Relaxed structures: amorphous SiO2/HfO2 with an oxide layer of 75% Ti and 25% Po

Each slab has the added oxide between SiO2 below and HfO2 above. Learned potentials melted, quenched and relaxed it. DFT then relaxed only its middle, for up to 12 steps.

A slab (Hf24O112Po2Si24Ti6), relaxed in r2SCAN:
168
Lattice="10.5 0 0 0 10.5 0 0 0 29" pbc="T T F"
O 0.204 5.249 5.197
O 2.096 7.242 5.331
O 9.776 2.42 5.452
O 7.37 8.236 5.536
O 7.091 1.838 5.598
O 10 7.893 5.553
O 4.869 7.239 5.666
O 8.949 10.359 5.661
Si 0.604 6.722 5.818
Si 10.411 3.842 6.034
Si 8.625 1.405 6.084
Si 8.78 8.806 6.134
O 4.255 3.054 6.202
Si 3.409 7.758 6.175
O 3.461 9.398 6.2
Si 6.324 7.329 6.388
Si 5.748 2.313 6.485
O 1.421 3.504 6.617
O 7.015 5.874 6.577
O 9.135 4.276 6.947
O 5.224 0.851 7.006
Si 2.862 2.906 7.124
Si 3.783 0.12 7.231
O 2.651 1.291 7.193
O 6.499 3.457 7.357
Si 7.624 4.631 7.401
O 0.657 6.54 7.435
O 8.755 1.414 7.727
O 3.221 7.095 7.653
O 8.639 8.682 7.783
O 6.136 8.044 7.852
Si 1.826 6.92 8.477
O 3.176 3.6 8.582
Si 7.291 8.768 8.742
O 3.758 9.966 8.692
O 7.843 4.937 8.965
O 7.026 10.352 8.99
Si 8.518 0.604 9.112
O 1.483 8.291 9.252
O 9.841 10.188 9.353
O 1.784 5.713 9.568
Si 4.065 3.42 9.906
O 5.453 4.249 9.851
O 4.3 1.828 10.035
Si 3.64 0.324 10.09
Ti 0.777 9.612 10.245
Si 6.947 4.651 10.267
O 7.326 8.194 10.261
O 2.05 0.401 10.411
O 8.561 1.415 10.481
O 3.227 4.095 11.098
Si 1.987 5.143 11.066
O 7.631 3.562 11.178
O 4.465 10.145 11.278
O 7.063 5.862 11.371
O 0.782 4.288 11.746
O 4.815 7.256 11.744
Si 8.005 2.139 11.793
Ti 6.488 7.884 11.898
O 0.353 9.022 11.892
O 2.295 6.438 11.98
O 6.676 1.428 12.36
Ti 5.199 0.37 12.826
Si 3.615 6.889 12.788
O 9.214 2.457 12.867
Si 7.595 5.581 12.94
O 9.165 5.266 13.102
O 6.123 9.334 13.089
Ti 10.3 3.905 13.21
O 7.246 7.083 13.41
Si 10.229 9.017 13.389
O 8.729 9.547 13.409
O 6.798 4.362 13.61
O 3.293 8.214 13.634
O 3.427 0.534 13.695
O 4.043 5.66 13.73
O 10.452 7.556 14.073
O 0.687 10.137 14.266
Ti 2.537 9.537 14.568
O 5.674 0.816 14.698
Hf 7.337 10.042 14.816
O 4.141 3.257 14.882
O 0.579 3.969 14.924
Si 4.104 4.876 15.135
Ti 3.909 1.438 15.424
O 8.495 0.974 15.538
Po 6.824 3.678 15.547
O 1.912 1.843 15.796
O 5.547 5.181 15.86
O 1.759 8.353 15.944
Hf 0.01 7.404 16.049
Hf 10.352 0.419 16.125
O 9.583 9.052 16.116
O 3.391 10.107 16.069
O 8.334 4.861 16.187
O 2.986 5.378 16.165
Si 0.994 3.109 16.273
O 6.943 9.027 16.378
O 10.192 2.356 16.904
O 4.71 1.621 17.042
O 1.465 3.917 17.653
O 9.143 7.12 17.774
Hf 2.562 8.986 17.834
O 1.065 10.395 17.754
O 6.631 3.793 17.885
O 1.176 6.994 17.865
O 6.606 6.951 17.946
O 9.063 0.028 18.059
Hf 7.92 5.454 18.123
Hf 2.708 5.616 18.138
Po 7.997 1.79 18.243
Hf 7.765 8.801 18.174
O 6.49 0.28 18.387
Si 4.9 0.771 18.448
O 3.737 7.381 18.408
O 4.013 9.98 18.673
O 4.28 5.096 19.255
O 9.552 5.068 19.284
O 4.471 1.935 19.48
Hf 0.488 3.441 19.533
Hf 5.435 7.002 19.53
Hf 0.013 7.059 19.537
Hf 0.143 0.014 19.551
O 9.595 1.937 19.588
Hf 5.516 3.563 19.614
O 9.464 8.757 19.707
O 1.533 8.807 19.816
O 1.57 5.318 19.924
O 6.705 8.562 19.891
O 1.52 1.795 19.984
O 7.071 2.226 20.009
O 6.797 5.381 19.978
O 0.419 0.074 21.628
O 5.667 0.073 21.629
O 0.418 3.572 21.626
O 5.667 3.573 21.631
O 0.417 7.078 21.627
O 5.668 7.072 21.627
O 2.947 0.077 21.823
O 8.197 0.07 21.828
O 2.946 3.576 21.824
O 8.194 3.569 21.824
O 2.945 7.078 21.82
O 8.195 7.074 21.826
Hf 1.832 1.826 22.111
Hf 7.081 1.82 22.114
Hf 1.832 5.327 22.108
Hf 7.082 5.322 22.113
Hf 1.829 8.827 22.109
Hf 7.081 8.822 22.114
Hf 4.415 0.074 23.214
Hf 9.669 0.072 23.216
Hf 4.418 3.575 23.216
Hf 9.669 3.571 23.211
Hf 4.415 7.075 23.211
Hf 9.668 7.075 23.214
O 0.463 1.826 23.584
O 3.27 1.826 23.64
O 5.712 1.823 23.588
O 8.522 1.823 23.641
O 0.464 5.327 23.581
O 3.272 5.327 23.635
O 5.714 5.326 23.587
O 8.524 5.321 23.636
O 0.459 8.827 23.583
O 3.265 8.826 23.639
O 5.706 8.822 23.581
O 8.517 8.823 23.647

A slab (Hf24O112Po2Si24Ti6), relaxed in r2SCAN:
168
Lattice="10.5 0 0 0 10.5 0 0 0 29" pbc="T T F"
O 5.003 0.852 5.247
O 7.592 0.254 5.256
O 8.409 8.034 5.261
O 2.281 0.068 5.533
O 10.147 10.115 5.482
O 7.334 5.437 5.633
O 4.732 4.597 5.696
O 6.743 2.852 5.802
Si 8.635 9.6 5.784
Si 6.46 1.243 5.916
Si 3.574 0.929 6.045
O 3.147 2.494 6
O 2.041 4.934 5.97
O 9.927 5.965 6.066
Si 8.407 6.592 6.092
Si 6.264 4.363 6.252
Si 3.355 4.049 6.385
Si 0.918 10.482 6.431
Si 0.693 5.272 6.837
O 0.814 1.424 7.153
O 8.428 9.501 7.393
O 3.861 0.274 7.52
O 6.341 0.931 7.509
O 0.218 3.897 7.502
O 7.872 6.981 7.584
O 0.94 9.397 7.635
O 5.873 8.886 7.7
O 6.105 4.55 7.883
O 3.555 4.084 8.01
O 1.153 6.205 8.065
Si 7.405 8.448 8.088
Si 0.314 2.493 8.243
Si 5.293 10.36 8.161
O 9.287 2.164 8.636
Si 4.897 4.13 8.924
Si 0.686 9.638 9.243
O 1.383 2.328 9.399
O 5.492 2.867 9.735
Si 1.012 5.758 9.708
O 7.742 8.604 9.662
O 9.951 0.08 9.777
O 2.102 10.208 9.825
O 5.275 10.378 9.762
O 4.605 5.316 10
O 9.886 5.748 10.04
Si 9.23 1.494 10.112
O 0.271 8.319 10.149
O 2.259 6.687 10.166
O 4.489 7.923 10.344
O 7.7 1.515 10.623
O 7.679 4.16 10.568
O 1.429 4.41 10.631
Si 3.764 6.509 10.69
Si 6.729 2.843 10.818
Si 1.195 2.827 10.955
Si 4.958 9.333 10.954
Si 8.691 5.326 11.086
O 10.129 2.337 11.221
Si 7.678 8.242 11.213
Si 2.327 0.141 11.382
O 7.775 6.657 11.384
O 2.244 1.752 11.664
Si 0.323 8.498 11.781
O 6.351 8.995 11.769
O 3.795 10.063 11.839
O 1.041 9.92 12.099
O 9.034 8.825 12.173
O 6.023 2.746 12.252
O 3.735 6.293 12.292
O 9.325 4.865 12.489
O 0.891 7.253 12.566
O 1.147 3.514 13.347
Po 2.737 6.973 13.921
Si 8.786 9.212 13.924
Ti 9.588 3.842 13.95
O 2.384 8.903 14.021
O 9.629 0.075 14.108
Po 6.136 1.969 14.181
O 7.971 3.019 14.159
O 7.239 9.507 14.247
O 4.707 7.663 14.349
O 4.244 2.855 14.452
Ti 2.344 2.939 14.588
O 9.438 7.918 14.597
O 1.954 1.182 15.09
O 9.551 5.144 15.28
Ti 5.909 8.563 15.274
O 10.425 2.731 15.423
O 4.697 10.341 15.393
Ti 10.499 0.845 15.519
O 7.088 7.143 15.456
Hf 2.714 9.751 15.776
O 2.173 4.176 16.01
Ti 8.777 6.855 16.004
O 6.618 1.692 16.408
O 3.114 7.932 16.539
O 0.764 9.873 16.451
O 9.344 0.842 16.925
Hf 0.141 4.212 16.871
O 8.941 8.324 17.121
O 5.926 9.004 17.243
Hf 5.129 0.595 17.286
O 4.724 5.546 17.352
O 10.338 6.08 17.585
O 7.67 6.157 17.674
O 3.277 10.357 17.716
O 4.271 2.514 17.831
Hf 3.196 4.216 17.926
O 9.382 3.2 18.02
Hf 7.929 1.705 18.2
Hf 10.079 9.751 18.186
Hf 3.833 7.327 18.278
O 1.398 3.463 18.369
Ti 6.253 5.391 18.398
Hf 7.459 8.197 18.557
O 2.34 6.069 18.652
O 8.129 10.095 18.688
O 6.71 3.624 18.839
O 6.127 1.017 18.99
O 1.03 8.573 19.015
O 0.725 0.751 19.171
O 5.812 7.018 19.188
Hf 0.326 6.573 19.465
Hf 2.391 10.141 19.541
Hf 0.033 2.797 19.746
Hf 5.146 2.622 19.76
O 4.088 4.356 19.791
O 9.107 7.828 19.763
O 3.532 8.446 19.895
O 8.885 1.657 19.991
O 3.609 1.217 20.076
O 10.137 4.754 20.098
O 2.116 2.94 21.629
O 7.364 2.943 21.64
O 2.113 6.444 21.634
O 7.36 6.446 21.646
O 2.111 9.935 21.629
O 7.359 9.939 21.642
O 4.644 2.939 21.831
O 9.892 2.941 21.835
O 4.643 6.439 21.827
O 9.889 6.441 21.834
O 4.64 9.937 21.836
O 9.887 9.937 21.838
Hf 3.531 1.188 22.113
Hf 8.779 1.189 22.124
Hf 3.529 4.689 22.112
Hf 8.777 4.69 22.127
Hf 3.526 8.187 22.115
Hf 8.773 8.189 22.129
Hf 0.869 2.937 23.218
Hf 6.114 2.938 23.224
Hf 0.864 6.438 23.22
Hf 6.108 6.438 23.227
Hf 0.868 9.935 23.219
Hf 6.113 9.937 23.227
O 2.162 1.185 23.583
O 4.967 1.19 23.646
O 7.409 1.191 23.595
O 10.222 1.189 23.647
O 2.162 4.684 23.587
O 4.966 4.691 23.644
O 7.409 4.686 23.602
O 10.221 4.691 23.649
O 2.162 8.191 23.593
O 4.965 8.185 23.646
O 7.409 8.193 23.607
O 10.22 8.186 23.651

A slab (Hf24O112Po2Si24Ti6), relaxed in r2SCAN:
168
Lattice="10.5 0 0 0 10.5 0 0 0 29" pbc="T T F"
O 1.678 7.81 5.188
O 2.26 10.498 5.42
O 1.025 2.388 5.63
O 1.518 5.007 5.685
O 9.948 6.637 5.653
O 4.038 8.484 5.84
Si 2.509 8.99 5.946
O 7.526 5.428 5.958
Si 1.042 6.544 5.969
Si 2.102 1.363 6.295
O 3.497 2.172 6.285
O 5.216 6.1 6.32
O 5.687 0.768 6.445
O 5.747 3.474 6.36
Si 0.705 3.779 6.405
O 9.637 4.157 6.378
Si 9.001 5.64 6.507
Si 6.244 4.941 6.806
Si 4.938 7.596 6.848
Si 4.978 2.168 6.9
O 6.199 8.6 7.12
O 2.074 9.091 7.498
O 1.365 6.654 7.568
Si 6.011 10.142 7.587
O 1.629 1.094 7.844
O 0.963 3.523 8.007
O 8.922 6.267 7.999
O 4.189 7.248 8.216
O 7.383 0.137 8.254
O 9.574 1.588 8.303
O 6.573 4.87 8.413
O 4.911 2.234 8.543
Si 1.471 7.997 8.493
Si 0.591 2.062 8.647
O 4.709 10.22 8.612
O 10.448 8.305 8.92
Si 8.236 1.189 9.122
Si 9.38 7.158 9.253
O 7.53 2.594 9.423
Si 4.655 1.045 9.618
Si 7.045 4.079 9.789
Si 3.803 7.379 9.777
O 8.105 7.996 9.827
O 2.231 7.711 9.851
O 0.746 1.776 10.233
O 3.266 1.432 10.299
O 4.048 5.889 10.277
O 10.181 6.158 10.261
O 8.394 0.242 10.46
O 5.744 3.988 10.76
O 8.19 4.727 10.755
O 4.314 8.493 10.85
O 5.703 0.939 10.864
Si 8.236 9.188 10.953
Si 1.946 1.2 11.17
Si 4.977 5.248 11.401
Si 9.512 5.358 11.5
O 9.676 8.93 11.648
O 1.98 10.197 11.713
O 6.096 6.307 11.875
O 6.974 8.846 11.958
O 10.444 4.15 12.104
O 1.898 2.3 12.429
Ti 3.377 9.031 12.361
Si 5.566 0.991 12.505
O 3.932 4.878 12.574
O 9.364 6.461 12.677
Si 6.189 7.648 12.772
O 4.392 10.427 12.904
O 4.865 2.377 12.996
Ti 10.182 8.112 13.148
Si 0.587 3.104 13.161
O 6.98 0.82 13.301
O 1.713 8.036 13.315
O 4.689 7.979 13.37
Ti 3.481 3.424 13.49
O 9.981 2.06 13.677
O 7.043 7.292 14.122
O 9.472 9.565 14.167
O 1.589 3.791 14.27
Ti 8.416 1.34 14.413
O 10.334 7.377 15.025
O 7.673 2.806 15.082
O 4.006 3.896 15.118
Ti 1.595 7.551 15.173
Po 6.534 4.419 15.745
Po 6.212 8.33 15.736
O 1.397 9.097 15.995
O 8.657 0.573 16.12
Hf 9.823 9.203 16.12
O 1.797 6.05 16.292
O 5.28 6.6 16.257
Hf 2.359 3.963 16.353
O 8.128 5.266 16.556
O 8.074 8.104 16.589
O 0.921 2.729 16.822
O 3.393 2.432 17.226
O 5.998 3.465 17.455
O 5.765 8.552 17.806
O 10.256 7.749 17.851
O 10.224 10.403 17.916
O 6.659 0.595 18.11
Hf 8.535 6.506 18.101
O 3.008 7.796 18.068
O 3.192 0.176 18.16
Hf 8.63 1.26 18.199
O 3.048 5.02 18.164
Hf 1.653 1.585 18.309
O 10.22 5.19 18.344
Hf 4.837 1.559 18.352
Hf 1.405 6.557 18.364
Hf 4.731 6.777 18.363
O 6.57 5.974 18.554
O 10.315 2.3 19.123
O 8.124 3.069 19.059
O 8.258 8.163 19.437
Hf 6.5 4.187 19.505
Hf 6.529 9.389 19.499
O 2.446 2.89 19.578
Hf 10.149 9.171 19.562
Hf 3.086 9.253 19.576
Ti 9.78 3.968 19.651
O 5.15 2.773 19.802
Si 3.024 4.386 19.836
O 8.442 0.171 19.923
O 1.305 8.028 19.851
O 4.845 8.055 19.946
O 1.346 0.106 19.989
O 4.865 0.122 20
O 4.523 5.27 20.005
O 8.395 5.311 20.047
O 1.632 5.339 20.079
O 3.105 4.229 21.671
O 6.607 4.229 21.672
O 10.108 4.23 21.674
O 3.107 9.479 21.66
O 6.604 9.481 21.661
O 10.107 9.484 21.659
O 3.106 1.505 21.855
O 6.606 1.506 21.858
O 10.106 1.51 21.856
O 3.107 6.753 21.866
O 6.608 6.753 21.864
O 10.107 6.756 21.854
Hf 1.356 0.391 22.142
Hf 4.855 0.389 22.14
Hf 8.356 0.392 22.141
Hf 1.356 5.638 22.155
Hf 4.857 5.639 22.156
Hf 8.357 5.638 22.156
Hf 3.107 8.227 23.247
Hf 6.608 8.228 23.247
Hf 10.107 8.226 23.241
Hf 3.106 2.971 23.25
Hf 6.606 2.971 23.253
Hf 10.107 2.972 23.254
O 1.358 4.265 23.627
O 4.855 4.264 23.625
O 8.355 4.264 23.629
O 1.355 9.517 23.613
O 4.854 9.518 23.614
O 8.353 9.517 23.61
O 1.356 1.822 23.673
O 4.855 1.823 23.671
O 8.356 1.822 23.675
O 1.352 7.077 23.676
O 4.857 7.078 23.679
O 8.36 7.078 23.676

A slab (Hf24O112Po2Si24Ti6), relaxed in r2SCAN:
168
Lattice="10.5 0 0 0 10.5 0 0 0 29" pbc="T T F"
O 5.72 2.302 5.145
O 0.426 2.668 5.08
O 3.056 2.138 5.202
O 8.345 2.953 5.232
O 6.562 4.777 5.71
Si 6.883 3.196 5.84
Si 9.728 3.36 5.94
Si 4.426 1.811 5.993
Si 1.737 2.535 6.035
O 4.343 6.039 6.035
O 10.031 4.957 6.065
O 3.531 8.483 6.113
O 1.696 6.511 6.213
O 4.562 0.267 6.369
Si 3.181 6.99 6.615
O 1.871 3.975 6.804
Si 5.746 5.693 6.759
Si 0.891 5.282 6.905
O 1.403 1.349 7.112
O 6.633 6.939 7.247
Si 4.098 9.515 7.236
O 4.299 2.592 7.416
O 6.863 2.815 7.435
O 9.836 2.84 7.494
O 9.449 0.381 7.969
Si 0.095 1.511 8.067
O 5.412 4.876 8.12
O 5.341 8.984 8.125
Si 5.512 3.273 8.235
O 3.284 7.019 8.249
O 7.892 8.933 8.297
O 0.522 5.616 8.444
O 2.936 9.624 8.387
Si 6.588 8.017 8.451
Si 8.523 10.174 9.075
Si 3.022 8.256 9.307
O 0.439 1.728 9.628
O 7.157 0.366 9.659
O 5.58 2.566 9.69
O 6.32 7.276 9.866
O 9 4.972 10.01
Si 0.111 5.272 9.958
O 1.627 7.922 10.003
O 8.186 2.606 10.176
O 9.507 9.83 10.302
Si 6.842 1.766 10.371
O 1.143 4.114 10.377
O 4.139 8.514 10.533
O 1.764 10.333 10.733
Si 8.525 3.889 11.108
O 0.108 6.371 11.174
Si 5.385 7.546 11.187
Ti 0.639 2.576 11.27
Si 0.192 10.195 11.343
Si 1.094 7.58 11.498
Po 3.425 0.426 11.628
O 4.574 6.289 11.811
O 6.496 1.659 11.953
O 9.775 3.5 12.047
O 7.231 4.215 12.02
O 2.497 2.302 12.074
O 0.015 0.998 12.212
O 0.244 8.79 12.177
O 6.318 8.186 12.311
O 4.794 3.435 12.499
O 2.297 7.346 12.491
Si 6.332 3.083 12.822
O 2.608 4.793 12.765
Si 3.365 6.222 12.927
Si 3.308 3.396 13.104
Po 8.241 7.607 13.24
O 2.938 10.259 13.345
O 8.135 9.5 13.862
O 6.666 2.948 14.351
O 3.73 6.464 14.441
O 3.304 2.934 14.6
O 7.561 6.253 14.61
O 9.936 6.947 14.638
Ti 1.805 0.101 14.902
O 0.736 1.435 15.202
O 8.726 1.207 15.384
O 9.379 4.253 15.354
Si 8.988 5.801 15.423
Si 8.199 10.162 15.384
O 1.356 8.919 15.551
O 6.667 0.061 15.82
O 4.493 8.877 15.779
O 3.052 0.59 16.039
Ti 6.937 2.021 15.966
Hf 3.379 7.348 16.175
O 9.062 9.107 16.206
Hf 10.019 2.647 16.492
Ti 0.049 7.973 16.486
Hf 3.219 2.61 16.602
O 5.225 1.909 16.686
O 1.46 3.593 16.782
O 1.484 6.649 16.851
O 9.106 6.337 16.957
O 4.616 6.171 17.102
Hf 4.879 10.261 17.073
O 7.914 2.666 17.283
O 0.134 1.364 18.059
O 0.26 8.887 18.133
O 6.29 9.424 18.133
O 3.581 3.929 18.203
O 3.255 9.155 18.153
O 3.129 1.355 18.293
O 10.032 3.96 18.265
Hf 1.503 5.081 18.35
O 6.802 4.787 18.571
Hf 1.585 0.076 18.712
Ti 8.68 5.43 18.806
Ti 4.967 5.467 18.755
O 2.952 6.297 19.224
O 0.046 6.231 19.287
O 8.236 7.099 19.443
O 5.356 7.031 19.644
O 5.309 1.811 19.737
Hf 6.905 2.95 19.804
Hf 6.778 8.58 19.792
Hf 10.312 2.578 19.858
Hf 3.496 2.66 19.898
Hf 3.506 8.1 19.883
Hf 10.102 8.092 19.885
O 8.498 1.822 19.973
O 1.577 3.98 20.132
O 1.52 1.361 20.238
O 1.567 9.125 20.282
O 8.606 9.409 20.337
O 4.947 4.253 20.351
O 8.622 4.365 20.351
O 4.993 9.416 20.428
O 3.313 2.993 21.985
O 6.821 2.991 21.989
O 10.311 2.993 21.989
O 3.312 8.245 21.979
O 6.816 8.24 21.981
O 10.311 8.244 21.978
O 3.315 0.271 22.175
O 6.814 0.268 22.17
O 10.311 0.271 22.172
O 3.311 5.517 22.182
O 6.814 5.517 22.181
O 10.309 5.518 22.181
Hf 1.559 4.404 22.471
Hf 5.062 4.405 22.473
Hf 8.561 4.4 22.476
Hf 1.561 9.657 22.459
Hf 5.063 9.654 22.462
Hf 8.562 9.651 22.459
Hf 3.314 1.74 23.567
Hf 6.815 1.733 23.568
Hf 10.311 1.736 23.568
Hf 3.309 6.993 23.565
Hf 6.812 6.99 23.567
Hf 10.31 6.992 23.564
O 1.563 3.03 23.942
O 5.061 3.031 23.942
O 1.558 8.284 23.931
O 5.058 8.285 23.937
O 8.562 8.283 23.937
O 1.562 0.589 23.987
O 5.066 0.589 23.991
O 8.56 0.584 23.988
O 8.563 3.028 23.951
O 1.559 5.843 23.995
O 5.061 5.845 23.994
O 8.559 5.841 23.998

A slab (Hf24O112Po2Si24Ti6), relaxed in r2SCAN:
168
Lattice="10.5 0 0 0 10.5 0 0 0 29" pbc="T T F"
O 8.34 2.939 5.221
O 9.342 5.638 5.46
O 2.795 9.296 5.651
O 4.373 0.968 5.809
O 0.444 3.66 5.819
O 0.24 7.899 5.785
Si 9.357 4.074 5.907
O 2.63 5.498 5.926
O 7.881 7.636 6.182
O 5.598 9.187 6.231
O 5.832 3.13 6.349
Si 9.432 7.019 6.328
O 2.979 3.093 6.426
Si 4.148 9.952 6.357
O 5.072 6.774 6.519
Si 1.552 8.604 6.524
Si 7.42 2.819 6.629
Si 1.805 4.212 6.551
Si 4.413 2.364 6.657
Si 6.339 7.835 6.796
Si 3.541 6.37 6.974
O 8.438 3.956 7.305
O 2.469 7.542 7.389
O 0.802 9.751 7.388
O 7.462 1.465 7.563
O 9.897 6.681 7.868
O 3.784 10.035 7.949
O 1.189 4.68 8.008
O 4.423 2.023 8.246
O 3.766 5.393 8.249
O 6.7 7.83 8.373
Si 0.62 0.262 8.627
O 9.77 1.144 8.613
O 1.883 1.278 8.627
Si 3.447 0.871 8.811
Si 0.252 5.694 8.869
Si 8.202 1.289 9.017
O 6.315 4.62 9.35
O 7.724 10.288 9.447
O 9.415 4.875 9.511
Si 4.674 4.938 9.609
Si 7.01 8.832 9.709
O 7.959 2.613 9.896
Si 7.907 4.269 9.899
O 1.046 6.555 9.949
O 0.854 10.145 10.133
O 3.505 0.297 10.326
O 3.806 3.687 10.27
O 5.688 9.256 10.546
O 4.604 6.155 10.704
O 7.981 8.021 10.779
Si 2.047 0.265 11.085
O 1.365 4.292 11.122
O 1.944 1.848 11.432
Si 2.637 3.322 11.389
O 7.861 4.762 11.44
Si 1.171 5.864 11.414
Si 5.354 9.388 12.15
O 10.269 6.099 12.168
O 2.418 6.465 12.201
Si 4.04 6.63 12.166
Si 8.02 8.142 12.415
O 4.289 8.203 12.423
O 2.041 9.778 12.352
Si 8.855 5.371 12.547
O 3.251 3.631 12.829
O 4.931 0.273 12.871
O 6.733 8.964 12.908
O 8.026 6.668 13.147
O 9.273 8.963 13.062
O 4.699 5.783 13.377
O 9.201 4.277 13.632
O 0.734 2.498 13.881
Si 1.98 9.5 13.938
O 8.588 1.256 13.972
O 5.478 2.875 14.087
Ti 4.008 4.367 14.332
Ti 4.522 1.29 14.43
O 2.026 8.017 14.489
O 0.632 10.274 14.499
Ti 9.43 2.689 14.583
O 2.974 0.073 14.678
Po 9.085 9.85 14.889
Ti 1.518 1.546 15.072
O 3.172 2.446 15.156
O 2.687 5.221 15.234
O 7.438 8.432 15.619
O 8.043 3.389 15.672
Hf 1.332 6.543 15.673
Ti 6.342 3.041 15.781
O 10.037 7.862 15.84
O 5.516 1.241 15.999
O 5.308 4.578 15.996
Po 8.182 6.658 16.024
O 10.396 1.663 16.078
O 0.005 5.089 16.349
O 1.572 7.12 17.523
O 6.65 6.64 17.596
O 6.447 2.997 17.76
O 1.179 10.128 17.805
O 1.164 3.055 17.872
O 4.124 6.602 17.947
O 9.209 6.677 17.922
O 3.958 10.014 17.917
O 6.437 10.026 17.916
O 9.181 10.075 17.851
O 3.967 3.057 17.985
O 9.203 3.091 18.019
Ti 10.457 4.509 18.08
Hf 5.136 4.796 18.081
Hf 5.215 1.23 18.181
Hf 10.468 1.324 18.184
Hf 0.01 8.446 18.167
Hf 5.263 8.365 18.251
O 1.379 5.003 19.307
Hf 2.553 3.122 19.389
Hf 7.784 3.088 19.419
Hf 7.847 6.543 19.439
Hf 2.611 6.647 19.353
Hf 2.551 10.107 19.388
Hf 7.826 10.072 19.393
O 6.626 4.853 19.498
O 1.425 1.345 19.645
O 6.663 1.339 19.632
O 6.662 8.243 19.678
O 1.401 8.345 19.672
O 3.936 1.295 19.842
O 9.177 1.294 19.837
O 3.882 4.857 19.834
O 9.186 4.851 19.817
O 9.21 8.355 19.829
O 3.964 8.344 19.854
O 2.786 3.088 21.521
O 8.038 3.088 21.512
O 2.788 6.587 21.523
O 8.039 6.588 21.512
O 2.786 10.09 21.523
O 8.037 10.089 21.512
O 0.065 3.085 21.712
O 5.312 3.084 21.717
O 0.066 6.585 21.71
O 5.313 6.583 21.715
O 0.064 10.084 21.713
O 5.312 10.084 21.717
Hf 4.199 1.335 22.009
Hf 9.451 1.334 21.997
Hf 4.199 4.833 22.008
Hf 9.451 4.835 21.997
Hf 4.201 8.334 22.007
Hf 9.452 8.334 21.996
Hf 1.534 3.083 23.105
Hf 6.788 3.083 23.099
Hf 1.534 6.583 23.104
Hf 6.788 6.583 23.098
Hf 1.534 10.083 23.105
Hf 6.788 10.083 23.099
O 0.388 1.334 23.525
O 2.829 1.337 23.481
O 5.642 1.333 23.53
O 8.082 1.337 23.469
O 0.387 4.835 23.526
O 2.829 4.834 23.48
O 5.641 4.834 23.53
O 8.081 4.836 23.467
O 0.387 8.333 23.527
O 2.829 8.336 23.479
O 5.641 8.333 23.53
O 8.081 8.335 23.466
